Relaxed structures from a DFT study of an O vacancy near the interface of amorphous SiO2 on amorphous InGaZnO4 (model 2)

They can include metastable forms and reference structures, such as a clean host or a free molecule. Learned potentials proposed many of the starting structures, and made any amorphous part.

A reaction's end (Ga20HIn20O149Si35Zn20, charge +1), relaxed in r2SCAN:
245
Lattice="11 0 0 0 11 0 0 0 26.7144" pbc="T T T"
O 1.37 6.99 0.045
In 0.023 9.03 0.084
O 6.967 1.45 0.156
O 3.399 9.015 0.194
O 7.357 3.992 0.288
Zn 8.932 1.088 0.427
Zn 10.552 3.452 0.569
O 6.761 7.038 0.759
H 8.052 3.47 0.851
O 6.886 9.64 0.989
O 9.739 7.564 1.138
O 9.761 10.491 1.13
Ga 2.543 10.46 1.189
Zn 6.038 0.413 1.499
Zn 0.211 6.176 1.538
Zn 2.84 7.596 1.452
Zn 2.271 2.597 1.634
O 9.067 2.715 1.65
O 4.128 6.179 1.711
O 0.886 4.108 1.84
O 1.29 9.16 1.879
O 4.245 10.901 1.873
O 1.706 0.848 2.174
In 8.506 9.127 2.327
Zn 10.79 0.442 2.486
In 5.955 6.421 2.596
O 1.572 6.707 2.865
O 3.282 3.246 3.099
O 6.419 1.634 3.202
In 3.036 5.276 3.269
In 7.965 3.154 3.389
Ga 9.298 6.262 3.446
O 7.699 7.448 3.465
Ga 4.476 10.08 3.529
O 6.501 4.649 3.59
O 8.843 10.717 3.646
Ga 1.274 8.383 3.745
O 3.359 8.642 3.682
In 0.289 3.685 3.808
O 6.299 9.93 3.817
Zn 4.729 2.327 3.968
O 0.12 1.669 4.065
Zn 1.924 0.822 4.314
O 9.435 4.438 4.393
O 4.54 6.271 4.438
O 3.87 0.535 4.54
Ga 7.23 0.456 4.511
O 10.43 7.325 4.472
O 0.845 10.046 4.6
Zn 9.994 0.305 5.119
O 8.497 1.861 5.076
O 1.631 4.724 5.117
Zn 6.924 8.536 5.159
Ga 5.77 5.088 5.311
Ga 3.675 7.709 5.422
O 4.604 3.559 5.621
O 1.787 7.827 5.625
O 4.946 9 5.989
Ga 2.794 3.628 6.149
O 6.616 6.756 6.129
O 6.259 0.886 6.22
O 2.247 1.848 6.18
In 0.25 6.414 6.204
O 8.184 9.694 6.206
O 7.099 4.242 6.387
Ga 1.012 9.566 6.447
In 4.319 0.011 6.528
In 9.109 3.356 6.456
O 10.853 0.097 6.855
O 3.942 6.633 6.995
O 9.559 5.399 7.102
Zn 6.167 2.708 7.206
Ga 7.747 5.861 7.294
O 2.57 10.03 7.306
Ga 0.873 1.517 7.42
Zn 7.707 0.314 7.477
O 10.905 3.081 7.483
Zn 5.489 7.724 7.508
O 10.851 8.413 7.494
Ga 9.028 8.89 7.624
O 2.791 4.104 7.916
O 8.091 2.203 8.047
O 1.071 6.121 8.223
Ga 2.969 5.96 8.363
O 8.188 7.432 8.358
O 4.461 0.632 8.555
Zn 0.151 4.484 8.827
Zn 3.372 2.497 8.851
O 8.335 10.108 8.895
O 5.442 3.061 8.961
O 7.211 5.237 9.02
O 5.388 8.773 9.036
O 1.69 1.425 9.062
In 3.501 9.747 9.172
Ga 0.658 7.848 9.253
O 2.576 7.775 9.551
Ga 8.611 2.666 9.772
O 4.194 5.778 9.782
Ga 8.722 6.159 9.796
Ga 5.672 4.649 9.883
O 9.98 1.49 10.125
O 9.482 4.356 10.145
O 0.478 9.585 10.076
Zn 9.794 10.558 10.135
O 10.324 7.06 10.23
In 6.98 8.897 10.346
In 5.293 1.351 10.426
Ga 0.708 1.968 10.498
O 3.707 2.659 10.813
O 1.042 3.815 10.765
O 7.361 2.117 11.06
Ga 3.715 7.093 11.115
O 3.481 10.623 11.053
O 7.883 7.083 11.173
O 6.071 10.618 11.312
Ga 2.743 3.924 11.628
O 8.692 9.704 11.59
O 5.925 4.724 11.712
O 5.332 7.873 11.841
In 1.573 10.114 11.759
Zn 10.556 4.647 11.917
O 0.912 1.107 12.087
O 2.999 5.687 12.207
In 9.657 7.916 12.258
O 2.738 8.273 12.277
In 7.584 0.36 12.492
Zn 6.954 3.375 12.627
In 4.403 9.657 12.747
O 10.802 6.282 12.828
In 6.695 6.384 12.77
Zn 1.477 7.052 13.159
O 0.322 9.038 13.305
O 2.579 3.417 13.392
O 6.165 1.859 13.471
O 8.097 4.721 13.497
O 10.354 3.466 13.602
O 8.998 0.754 13.832
O 8.173 7.54 13.835
O 2.443 10.496 13.8
In 0.954 2.093 13.886
In 3.458 5.064 14.249
O 5.637 10.495 14.165
O 5.276 6.205 14.393
Si 1.142 9.848 14.489
Si 9.182 4.101 14.565
Si 5.612 1.011 14.752
O 0.167 0.064 14.985
O 2.17 6.502 15.053
Si 9.523 10.993 15.127
O 4.151 1.528 15.242
O 8.943 9.509 15.285
O 8.308 3.032 15.416
Si 8.172 8.104 15.351
O 4.032 8.227 15.601
O 1.638 2.471 15.726
O 9.842 5.036 15.736
Si 5.301 7.221 15.696
O 6.605 8.13 15.789
O 1.446 8.915 15.763
O 6.604 1.165 16.035
Si 2.526 7.755 16.039
Si 3.158 2.41 16.147
O 3.865 3.983 16.148
O 9.191 0.787 16.485
Si 7.994 1.867 16.483
O 8.898 7.271 16.511
O 5.093 6.209 16.945
Si 9.383 5.844 17.071
Si 4.637 4.738 17.425
O 2.548 7.472 17.613
O 3.157 1.969 17.689
O 5.893 3.865 17.855
O 8.184 5.089 17.856
O 7.986 2.438 17.99
O 10.526 6.13 18.18
O 0.746 0.786 18.409
Si 7.386 3.841 18.491
O 3.621 4.834 18.651
Si 2.015 1.769 18.811
Si 2.555 7.907 19.171
O 1.387 3.168 19.32
O 9.839 9.787 19.256
O 2.966 9.45 19.403
Si 10.844 0.054 19.557
Si 10.838 6.544 19.723
O 1.102 7.541 19.748
O 2.888 1.061 19.984
O 3.616 7.046 20.015
O 7.369 3.879 20.101
Si 3.79 5.457 20.147
O 9.929 1.154 20.347
O 9.674 7.432 20.445
O 0.135 5.163 20.54
Si 2.543 10.572 20.504
Si 9.271 8.998 20.604
O 0.945 10.49 20.618
Si 1.26 3.998 20.703
O 5.266 5.274 20.704
O 7.68 9.052 20.978
O 2.671 4.731 21.052
Si 6.495 4.465 21.334
O 7.733 0.558 21.842
Si 9.361 0.61 21.773
O 9.8 10.001 21.83
O 0.978 2.913 21.875
O 3.182 10.384 21.949
O 5.844 3.267 22.206
O 7.38 5.482 22.197
Si 7.225 10.035 22.219
O 5.646 9.826 22.381
O 9.986 1.532 22.942
Si 4.36 10.562 23.013
Si 0.402 2.268 23.23
O 4.814 1.084 23.291
O 8.794 7.492 23.344
O 9.659 5.099 23.399
Si 5.279 2.596 23.539
Si 8.267 5.952 23.456
O 7.871 9.836 23.709
O 1.3 1.206 24.09
O 3.94 3.32 24.166
O 0.357 3.452 24.325
O 1 5.984 24.36
Si 8.864 8.744 24.373
O 3.804 9.915 24.385
Si 10.78 4.931 24.519
O 6.449 2.746 24.666
O 7.531 5.72 24.845
O 3.233 7.336 24.902
O 10.32 9.169 24.873
Si 3.954 8.7 25.43
Si 2.123 6.312 25.482
O 5.548 8.486 25.563
Si 1.176 1.23 25.716
Si 3.494 3.465 25.705
O 8.112 8.295 25.778
O 2.815 4.899 25.953
O 10.214 4.987 26.075
O 10.765 1.754 26.346
O 2.393 2.324 26.264
Si 6.388 2.856 26.274
O 1.513 10.775 26.324
O 4.813 3.172 26.646
In 8.444 6.065 26.644
Si 6.73 8.44 26.623

A reaction's end (Ga20HIn20O149Si35Zn20, charge +1), relaxed in r2SCAN:
245
Lattice="11 0 0 0 11 0 0 0 26.7144" pbc="T T T"
In 0.12 9.057 0.045
O 3.881 9.104 0.072
O 6.669 0.987 0.164
Zn 8.825 0.939 0.266
O 7.096 3.547 0.521
O 6.931 6.541 0.539
Zn 10.461 3.388 0.56
Zn 5.434 10.485 0.571
H 9.339 7.225 0.739
O 6.786 9.107 0.843
O 9.709 10.389 0.99
Zn 2.838 7.752 1.266
Ga 2.381 10.798 1.288
O 9.911 7.66 1.388
O 9.272 2.3 1.688
Zn 1.999 2.854 1.689
O 4.082 6.367 1.684
O 4.123 0.086 1.825
O 1.538 9.255 1.833
O 0.521 4.306 1.976
O 1.417 1.087 2.199
In 8.421 9.316 2.307
Zn 10.933 6.297 2.405
In 5.89 6.724 2.47
Zn 10.418 0.866 2.575
In 7.768 3.322 2.717
O 3.317 3.451 2.868
O 1.653 6.927 2.947
In 3.036 5.422 3.324
O 7.598 7.653 3.314
O 6.44 1.992 3.496
O 6.751 5.049 3.471
Ga 4.567 10.334 3.477
O 8.886 10.934 3.529
Ga 1.7 8.631 3.717
O 3.583 8.826 3.837
O 6.367 10.165 3.771
Zn 4.599 2.421 3.873
In 0.07 3.758 3.991
Ga 8.391 6.079 4.262
O 10.186 6.558 4.318
Zn 1.823 0.92 4.399
O 0.071 1.75 4.354
O 9.028 4.131 4.361
O 3.796 0.657 4.515
Ga 7.264 0.694 4.537
O 4.594 6.375 4.454
O 0.885 10.041 4.634
O 1.604 4.758 5.141
Zn 6.937 8.687 5.105
Zn 9.985 0.036 5.225
Ga 5.77 5.076 5.214
O 4.489 3.695 5.419
O 7.163 6.606 5.646
O 1.869 7.809 5.619
Ga 3.829 7.779 5.56
O 8.601 1.392 5.694
O 8.443 9.593 5.984
O 5.193 9.009 6.096
Ga 2.782 3.67 6.166
In 0.286 6.362 6.174
O 6.187 0.942 6.298
O 2.333 1.859 6.298
In 4.302 0.101 6.542
In 9.044 3.287 6.467
O 6.936 4.234 6.451
Ga 1.073 9.501 6.486
O 10.989 10.997 6.964
O 4.215 6.703 7.097
O 9.518 5.367 7.153
O 2.706 9.89 7.247
Zn 6.171 2.665 7.348
Ga 7.703 5.815 7.297
Zn 7.897 0.442 7.36
Ga 0.869 1.524 7.439
O 10.809 8.31 7.417
O 10.9 3.083 7.479
Ga 8.965 8.82 7.548
Zn 5.702 7.893 7.687
O 2.898 4.174 7.915
O 7.735 7.55 8.146
O 8.057 2.316 8.164
O 1.115 6.105 8.21
Ga 3.055 6.031 8.371
O 4.388 0.667 8.604
Zn 0.128 4.493 8.806
O 8.354 10.122 8.762
Zn 3.347 2.533 8.876
O 1.676 1.436 9.097
O 5.426 3.058 9.068
O 7.202 5.239 9.058
Ga 0.641 7.808 9.201
In 3.428 9.8 9.214
O 5.275 8.803 9.261
O 2.562 7.76 9.528
O 4.22 5.806 9.836
Ga 8.602 2.679 9.863
Ga 8.656 6.066 9.893
Ga 5.658 4.649 9.953
O 10.129 7.176 10.034
O 0.511 9.561 10.034
Zn 9.825 10.538 9.988
O 9.964 1.475 10.155
O 9.465 4.353 10.246
In 6.96 8.945 10.402
In 5.21 1.336 10.494
Ga 0.69 1.983 10.524
O 1.012 3.833 10.77
O 3.653 2.688 10.857
O 7.356 2.144 11.137
Ga 3.737 7.135 11.127
O 3.46 10.688 11.1
O 7.838 7.091 11.2
O 6.061 10.645 11.395
O 8.703 9.738 11.51
Ga 2.698 3.968 11.646
O 5.926 4.74 11.776
In 1.54 10.139 11.762
Zn 10.545 4.604 11.978
O 5.32 7.883 11.953
O 0.873 1.119 12.117
O 2.986 5.728 12.224
In 9.625 7.961 12.226
O 2.715 8.317 12.244
In 7.641 0.419 12.454
Zn 6.92 3.382 12.703
O 10.808 6.336 12.672
In 6.675 6.401 12.833
In 4.376 9.682 12.782
Zn 1.472 7.074 13.119
O 0.295 9.06 13.303
O 2.508 3.466 13.412
O 6.196 1.823 13.505
O 10.334 3.448 13.632
O 8.069 4.711 13.594
O 8.186 7.547 13.849
O 2.413 10.515 13.819
O 8.961 0.647 13.905
In 0.954 2.078 13.926
In 3.431 5.093 14.258
O 5.529 10.481 14.255
O 5.26 6.195 14.456
Si 1.119 9.856 14.498
Si 9.168 4.059 14.619
Si 5.594 1.001 14.778
O 0.157 0.068 15.025
O 2.117 6.524 15.024
O 4.163 1.639 15.217
Si 9.523 10.915 15.192
Si 8.155 8.061 15.384
O 9.036 9.401 15.393
O 8.346 2.955 15.469
O 3.985 8.242 15.592
Si 5.268 7.26 15.718
O 1.627 2.476 15.768
O 9.857 4.988 15.778
O 6.574 8.173 15.765
O 1.403 8.92 15.772
Si 2.482 7.759 16.024
O 6.583 1.113 16.068
Si 3.157 2.458 16.157
O 3.784 4.064 16.189
Si 7.983 1.782 16.514
O 9.167 0.693 16.55
O 8.739 7.136 16.556
O 5.039 6.295 17.003
Si 9.408 5.79 17.118
Si 4.706 4.765 17.391
O 6.052 3.921 17.474
O 2.502 7.451 17.595
O 3.223 1.96 17.679
O 7.963 2.337 18.026
O 8.364 4.971 18.047
O 10.608 6.208 18.123
O 0.804 0.797 18.397
Si 7.364 3.767 18.422
Si 2.081 1.768 18.797
O 3.921 4.697 18.779
Si 2.594 7.891 19.147
O 9.916 9.783 19.227
O 1.464 3.184 19.273
O 2.986 9.439 19.384
Si 10.898 0.063 19.535
Si 10.887 6.537 19.691
O 1.187 7.482 19.807
O 3.719 7.042 19.909
O 2.942 1.053 19.976
O 6.967 3.725 19.971
Si 3.853 5.474 20.205
O 9.964 1.143 20.331
O 9.735 7.432 20.409
O 0.098 5.119 20.473
Si 2.586 10.564 20.491
Si 9.347 8.995 20.569
O 0.989 10.506 20.612
Si 1.271 4.007 20.651
O 7.758 9.044 20.93
O 2.625 4.819 21.016
O 5.194 5.356 21.047
Si 6.485 4.457 21.318
O 7.678 5.459 21.733
Si 9.434 0.596 21.77
O 1.027 2.901 21.812
O 9.863 9.983 21.818
O 7.818 0.53 21.906
O 3.221 10.362 21.94
O 5.722 9.88 22.234
Si 7.312 9.992 22.195
O 6.026 3.345 22.399
O 10.048 1.545 22.918
Si 4.458 10.576 22.93
Si 8.343 5.909 23.122
O 4.825 1.121 23.225
Si 0.47 2.275 23.181
O 8.959 7.406 23.202
O 9.657 4.973 23.328
Si 5.295 2.607 23.612
O 7.888 9.653 23.696
O 1.351 1.199 24.041
O 3.933 3.327 24.203
O 0.455 3.474 24.265
O 7.253 5.613 24.267
Si 8.981 8.607 24.304
O 4.095 9.846 24.317
Si 10.728 4.876 24.507
O 0.877 6.008 24.456
O 6.379 2.618 24.841
O 3.229 7.334 24.796
O 10.388 9.146 24.821
O 5.72 8.041 25.313
Si 4.174 8.563 25.288
Si 2.093 6.38 25.466
Si 1.105 1.257 25.657
Si 3.384 3.467 25.721
O 8.324 7.963 25.687
O 9.942 4.817 25.97
O 2.799 4.96 25.956
In 7.839 5.07 26.076
O 10.635 1.714 26.166
O 2.182 2.435 26.25
O 1.56 10.836 26.313
Si 6.148 2.467 26.448
Si 6.884 7.947 26.411
O 4.597 2.94 26.699
O 1.431 7.228 26.674

A reaction's end (Ga20HIn20O149Si35Zn20, charge +1), relaxed in r2SCAN:
245
Lattice="11 0 0 0 11 0 0 0 26.7144" pbc="T T T"
In 0.049 8.976 0.046
O 3.531 9.123 0.121
Zn 8.992 0.994 0.242
O 7.033 1.505 0.233
Zn 10.521 3.377 0.484
O 7.334 4.056 0.51
O 6.628 7.012 0.662
O 6.861 9.611 0.92
O 9.795 10.385 1.011
O 9.71 7.349 1.128
Ga 2.533 10.58 1.131
Zn 2.834 7.699 1.249
Zn 6.045 0.36 1.425
Zn 0.247 6.157 1.455
Zn 2.14 2.64 1.663
O 9.423 2.342 1.757
O 0.731 4.213 1.849
O 3.865 6.244 1.77
O 1.494 9.12 1.805
O 4.212 0.03 1.853
O 1.548 0.875 2.143
In 8.556 9.104 2.228
Zn 10.496 0.721 2.502
In 5.713 6.634 2.528
In 7.764 3.339 2.586
O 3.273 3.354 2.974
O 1.214 6.765 3.093
O 6.436 1.809 3.184
O 7.514 7.597 3.32
In 2.81 5.338 3.363
O 6.63 4.953 3.463
Ga 4.483 10.192 3.494
O 8.871 10.779 3.494
Ga 1.593 8.525 3.671
In 0.053 3.666 3.808
O 3.498 8.669 3.771
O 6.293 10.128 3.767
Zn 4.626 2.323 3.88
H 10.629 6.84 3.922
O 9.071 4.306 4.147
O 0.095 1.67 4.241
Ga 8.3 6.089 4.236
Zn 1.84 0.828 4.306
Ga 7.278 0.625 4.441
O 3.786 0.562 4.52
O 4.466 6.242 4.474
O 0.863 9.956 4.618
O 9.995 6.912 4.673
O 1.518 4.667 5.15
Zn 6.916 8.681 5.08
Zn 9.991 0.032 5.156
Ga 5.715 4.987 5.208
O 8.599 1.436 5.538
O 4.514 3.545 5.479
O 7.072 6.558 5.64
O 1.839 7.725 5.645
Ga 3.774 7.685 5.566
O 5.133 8.944 6.043
O 8.359 9.626 6.043
Ga 2.753 3.578 6.139
O 6.192 0.907 6.21
O 2.303 1.783 6.275
In 0.305 6.276 6.3
In 9.073 3.254 6.438
O 6.975 4.164 6.387
In 4.306 0.043 6.529
Ga 1.054 9.452 6.474
O 10.948 10.959 6.918
O 9.5 5.305 7.11
O 4.212 6.649 7.114
O 2.678 9.86 7.247
Zn 7.897 0.378 7.274
Zn 6.167 2.615 7.293
Ga 7.686 5.76 7.26
Ga 0.857 1.461 7.431
O 10.899 3.033 7.498
O 10.813 8.278 7.455
Zn 5.709 7.851 7.65
Ga 8.97 8.794 7.558
O 2.869 4.122 7.884
O 8.071 2.235 8.11
O 7.763 7.487 8.117
O 1.116 6.05 8.293
Ga 3.056 5.967 8.38
O 4.396 0.639 8.575
Zn 3.345 2.486 8.845
O 8.348 10.082 8.777
Zn 0.168 4.4 8.869
O 5.433 3.028 9.018
O 7.191 5.194 9.02
O 1.673 1.383 9.088
Ga 0.644 7.794 9.241
O 5.306 8.815 9.196
In 3.437 9.772 9.205
O 2.568 7.748 9.547
Ga 8.596 2.637 9.817
O 4.2 5.759 9.844
Ga 5.652 4.609 9.93
Ga 8.639 6.049 9.852
O 10.119 7.148 10.035
Zn 9.805 10.517 10.008
O 9.964 1.451 10.149
O 0.488 9.532 10.076
O 9.455 4.325 10.214
In 6.96 8.944 10.385
In 5.229 1.322 10.464
Ga 0.694 1.935 10.519
O 3.667 2.676 10.819
O 1.013 3.792 10.767
O 7.35 2.123 11.105
Ga 3.719 7.112 11.134
O 3.464 10.659 11.09
O 7.827 7.079 11.16
O 6.06 10.636 11.386
O 8.691 9.726 11.532
Ga 2.714 3.945 11.631
O 5.931 4.721 11.748
In 1.552 10.111 11.778
O 5.315 7.877 11.916
Zn 10.529 4.596 11.955
O 0.886 1.094 12.117
O 2.974 5.706 12.221
In 9.628 7.942 12.2
O 2.722 8.295 12.272
In 7.626 0.405 12.472
Zn 6.943 3.375 12.673
O 10.819 6.324 12.653
In 6.677 6.393 12.797
In 4.389 9.671 12.784
Zn 1.464 7.072 13.159
O 0.303 9.035 13.326
O 2.545 3.434 13.393
O 6.188 1.841 13.5
O 8.096 4.727 13.53
O 10.351 3.467 13.629
O 9.011 0.75 13.849
O 8.191 7.548 13.816
O 2.425 10.497 13.824
In 0.955 2.083 13.908
In 3.437 5.079 14.25
O 5.587 10.486 14.232
O 5.265 6.192 14.415
Si 1.127 9.847 14.51
Si 9.176 4.096 14.594
Si 5.604 1.008 14.775
O 0.164 0.069 15.016
O 2.138 6.513 15.053
Si 9.521 10.988 15.146
O 4.146 1.574 15.219
Si 8.168 8.104 15.337
O 8.952 9.5 15.296
O 8.311 3.026 15.446
O 4.014 8.225 15.59
O 1.636 2.511 15.739
O 9.855 5.039 15.745
Si 5.293 7.233 15.695
O 6.596 8.146 15.75
O 1.428 8.918 15.787
Si 2.512 7.759 16.045
O 6.584 1.17 16.069
Si 3.164 2.449 16.136
O 3.87 4.021 16.146
O 9.174 0.771 16.505
Si 7.983 1.855 16.507
O 8.857 7.252 16.506
O 5.106 6.244 16.965
Si 9.399 5.853 17.078
Si 4.66 4.763 17.42
O 2.56 7.481 17.62
O 3.181 1.994 17.669
O 5.93 3.893 17.818
O 8.245 5.074 17.902
O 7.987 2.423 18.013
O 10.562 6.192 18.151
O 0.758 0.814 18.385
Si 7.402 3.837 18.498
O 3.657 4.836 18.657
Si 2.023 1.806 18.773
Si 2.588 7.926 19.177
O 9.874 9.807 19.241
O 1.394 3.211 19.265
O 3.001 9.47 19.405
Si 10.871 0.078 19.543
Si 10.862 6.573 19.705
O 1.141 7.551 19.768
O 2.9 1.109 19.945
O 3.661 7.062 20.005
O 7.348 3.855 20.104
Si 3.803 5.469 20.149
O 9.953 1.17 20.339
O 9.699 7.456 20.428
O 0.122 5.176 20.506
Si 2.58 10.622 20.477
Si 9.304 9.02 20.588
O 0.983 10.522 20.6
Si 1.257 4.023 20.658
O 5.253 5.247 20.752
O 2.651 4.77 21.031
O 7.715 9.075 20.965
Si 6.512 4.462 21.347
Si 9.403 0.622 21.77
O 0.988 2.916 21.809
O 9.841 10.013 21.818
O 7.778 0.572 21.861
O 3.251 10.509 21.91
O 7.422 5.512 22.138
Si 7.266 10.046 22.216
O 5.934 3.283 22.285
O 5.684 9.854 22.357
O 10.039 1.537 22.938
Si 4.421 10.625 22.989
Si 0.458 2.282 23.183
O 8.812 7.466 23.331
O 4.944 1.102 23.37
O 9.671 5.071 23.379
Si 8.283 5.93 23.426
Si 5.378 2.626 23.628
O 7.908 9.818 23.706
O 1.395 1.229 24.014
O 4.011 3.327 24.213
O 0.436 3.474 24.271
O 1 6 24.34
O 3.797 9.941 24.308
Si 8.888 8.709 24.362
Si 10.795 4.92 24.497
O 6.528 2.816 24.773
O 7.512 5.668 24.793
O 10.354 9.119 24.841
O 3.252 7.364 24.875
Si 4 8.741 25.346
Si 2.149 6.32 25.428
O 5.599 8.509 25.408
Si 1.216 1.235 25.635
Si 3.529 3.475 25.742
O 8.141 8.253 25.771
O 2.839 4.924 25.937
O 10.208 4.949 26.046
O 10.758 1.724 26.169
O 2.388 2.346 26.254
O 1.546 10.782 26.255
Si 6.449 2.946 26.389
Si 6.715 8.418 26.54
In 8.355 5.972 26.622
O 4.833 3.183 26.703
O 1.385 7.028 26.701

A reaction's end (Ga20HIn20O149Si35Zn20, charge +1), relaxed in r2SCAN:
245
Lattice="11 0 0 0 11 0 0 0 26.7144" pbc="T T T"
In 8.401 5.894 0.036
In 10.994 9.015 0.064
O 7.004 1.534 0.245
O 3.505 9.051 0.172
Zn 9.039 1.143 0.262
Zn 10.726 3.503 0.599
O 7.288 4.038 0.583
O 6.713 6.958 0.757
O 6.788 9.54 0.888
Zn 5.89 0.244 1.029
O 9.734 10.501 1.014
Ga 2.528 10.517 1.13
Zn 2.675 7.554 1.247
O 9.657 7.686 1.245
Zn 2.313 2.547 1.717
O 3.958 6.208 1.675
O 4.217 0.05 1.815
O 9.506 2.446 1.795
O 1.402 9.173 1.831
O 0.966 4.104 2.019
O 1.604 0.844 2.182
H 8.946 5.464 2.152
In 8.438 9.224 2.271
Zn 10.743 6.72 2.439
Zn 10.551 0.71 2.476
In 7.801 3.334 2.615
In 5.709 6.64 2.587
O 3.481 3.297 2.979
O 1.538 6.853 2.951
In 2.839 5.229 3.19
O 6.526 1.914 3.373
O 7.487 7.597 3.45
Ga 4.572 10.249 3.472
O 8.92 10.81 3.54
O 6.736 5.025 3.605
Ga 1.662 8.61 3.664
O 3.554 8.736 3.698
In 0.072 3.591 3.818
O 6.373 10.134 3.761
Ga 8.474 5.938 3.858
Zn 4.753 2.362 4.049
Zn 1.905 0.836 4.311
O 0.129 1.624 4.256
O 9.107 4.062 4.288
O 4.437 6.239 4.401
O 10.094 6.675 4.355
O 3.856 0.587 4.524
Ga 7.33 0.627 4.484
O 0.917 10.013 4.637
O 1.523 4.646 5.08
Zn 6.893 8.644 5.133
Zn 10.058 0.058 5.168
Ga 5.704 5.116 5.332
Ga 3.722 7.689 5.46
O 1.799 7.768 5.546
O 8.634 1.361 5.643
O 4.531 3.633 5.596
O 5.035 8.978 5.97
Ga 2.735 3.617 6.15
In 0.253 6.322 6.138
O 6.643 6.708 6.088
O 8.341 9.554 6.071
O 6.198 0.923 6.23
O 2.311 1.806 6.248
In 9.043 3.254 6.414
O 7.029 4.194 6.374
In 4.332 0.02 6.532
Ga 1.086 9.479 6.483
O 10.968 10.963 6.939
O 9.52 5.314 6.963
O 3.991 6.62 7.013
Zn 7.896 0.395 7.317
Zn 6.166 2.663 7.273
Ga 7.733 5.78 7.293
O 2.694 9.866 7.268
Ga 0.866 1.482 7.414
O 10.889 3.039 7.437
O 10.868 8.3 7.426
Zn 5.568 7.71 7.5
Ga 9.046 8.823 7.574
O 2.764 4.103 7.915
O 8.05 2.272 8.126
O 1.058 6.08 8.189
O 8.206 7.37 8.322
Ga 2.971 5.956 8.369
O 4.427 0.609 8.581
Zn 0.179 4.416 8.795
O 8.369 10.105 8.774
Zn 3.347 2.483 8.856
O 5.394 3.055 8.988
O 7.202 5.213 9.033
O 5.415 8.731 9.038
O 1.669 1.419 9.071
Ga 0.657 7.806 9.226
In 3.535 9.705 9.185
O 2.572 7.727 9.53
Ga 8.607 2.692 9.814
O 4.181 5.752 9.797
Ga 8.714 6.153 9.8
Ga 5.663 4.636 9.903
O 0.501 9.567 10.017
Zn 9.817 10.552 10.03
O 9.966 1.489 10.143
O 9.499 4.373 10.144
O 10.315 7.068 10.222
In 7.007 8.928 10.322
In 5.277 1.34 10.433
Ga 0.699 1.956 10.513
O 3.675 2.622 10.833
O 1.038 3.805 10.767
O 7.354 2.141 11.092
Ga 3.705 7.069 11.129
O 3.483 10.584 11.061
O 7.871 7.098 11.16
O 6.084 10.618 11.305
O 8.714 9.723 11.52
Ga 2.736 3.908 11.64
O 5.918 4.727 11.729
In 1.559 10.098 11.736
Zn 10.561 4.652 11.916
O 5.308 7.867 11.853
O 0.91 1.091 12.097
O 2.988 5.671 12.22
In 9.653 7.929 12.239
O 2.706 8.251 12.266
In 7.611 0.38 12.455
Zn 6.936 3.382 12.665
O 10.785 6.287 12.829
In 6.688 6.398 12.766
In 4.383 9.634 12.77
Zn 1.464 7.038 13.173
O 0.3 9.053 13.286
O 2.567 3.412 13.405
O 6.169 1.841 13.473
O 8.089 4.734 13.517
O 10.343 3.462 13.6
O 8.992 0.731 13.836
O 8.165 7.571 13.816
O 2.44 10.475 13.791
In 0.943 2.088 13.895
O 5.62 10.478 14.173
In 3.452 5.061 14.26
O 5.27 6.207 14.39
Si 1.131 9.844 14.476
Si 9.179 4.101 14.573
Si 5.611 0.994 14.751
O 0.167 0.066 14.986
O 2.167 6.495 15.079
Si 9.522 10.986 15.136
O 4.149 1.52 15.232
Si 8.164 8.105 15.344
O 8.961 9.497 15.315
O 8.302 3.032 15.423
O 4.021 8.235 15.582
O 1.641 2.474 15.73
O 9.857 5.021 15.745
Si 5.292 7.231 15.686
O 1.424 8.903 15.746
O 6.595 8.143 15.774
O 6.599 1.157 16.038
Si 2.521 7.765 16.047
Si 3.165 2.407 16.139
O 3.885 3.978 16.145
O 9.19 0.79 16.487
Si 7.986 1.863 16.49
O 8.86 7.237 16.496
O 5.082 6.223 16.938
Si 9.399 5.84 17.076
Si 4.648 4.746 17.421
O 2.566 7.54 17.631
O 3.168 1.963 17.679
O 5.918 3.899 17.862
O 8.241 5.069 17.904
O 7.973 2.426 18.001
O 10.555 6.184 18.155
O 0.753 0.788 18.415
Si 7.401 3.837 18.517
O 3.625 4.834 18.642
Si 2.02 1.781 18.796
Si 2.585 7.929 19.203
O 1.386 3.187 19.279
O 9.865 9.795 19.27
O 3.005 9.461 19.49
Si 10.863 0.064 19.576
Si 10.852 6.562 19.712
O 1.133 7.54 19.774
O 2.895 1.095 19.977
O 3.656 7.042 20.009
O 7.369 3.866 20.129
Si 3.79 5.45 20.142
O 9.942 1.153 20.374
O 9.686 7.442 20.439
O 0.113 5.162 20.509
Si 2.566 10.621 20.544
Si 9.287 9.004 20.611
O 0.967 10.516 20.643
Si 1.246 4.007 20.668
O 5.244 5.212 20.729
O 2.644 4.751 21.031
O 7.695 9.068 20.978
Si 6.495 4.446 21.366
Si 9.402 0.602 21.808
O 0.974 2.907 21.826
O 7.777 0.561 21.905
O 9.821 9.987 21.852
O 3.197 10.537 22.003
O 7.34 5.496 22.23
Si 7.237 10.039 22.227
O 5.905 3.254 22.285
O 5.647 9.904 22.338
O 10.045 1.516 22.973
Si 4.404 10.642 23.046
Si 0.455 2.285 23.21
O 9.593 4.994 23.426
O 8.809 7.419 23.372
O 4.904 1.123 23.451
Si 8.237 5.898 23.505
Si 5.341 2.655 23.653
O 7.837 9.757 23.722
O 1.399 1.249 24.053
O 3.987 3.395 24.222
O 0.433 3.485 24.286
O 0.907 6.02 24.312
Si 8.861 8.685 24.378
O 3.87 9.942 24.395
Si 10.747 4.908 24.524
O 6.493 2.857 24.799
O 3.186 7.373 24.819
O 7.517 5.662 24.907
O 10.3 9.174 24.855
Si 2.037 6.391 25.41
Si 3.972 8.682 25.386
O 5.555 8.339 25.46
Si 1.233 1.278 25.676
Si 3.486 3.559 25.746
O 8.14 8.199 25.79
O 2.738 4.979 25.932
O 10.194 4.934 26.086
O 10.81 1.822 26.245
O 2.41 2.379 26.283
O 1.546 10.814 26.278
Si 6.4 2.987 26.413
Si 6.714 8.3 26.545
O 1.287 7.161 26.622
O 4.793 3.258 26.711
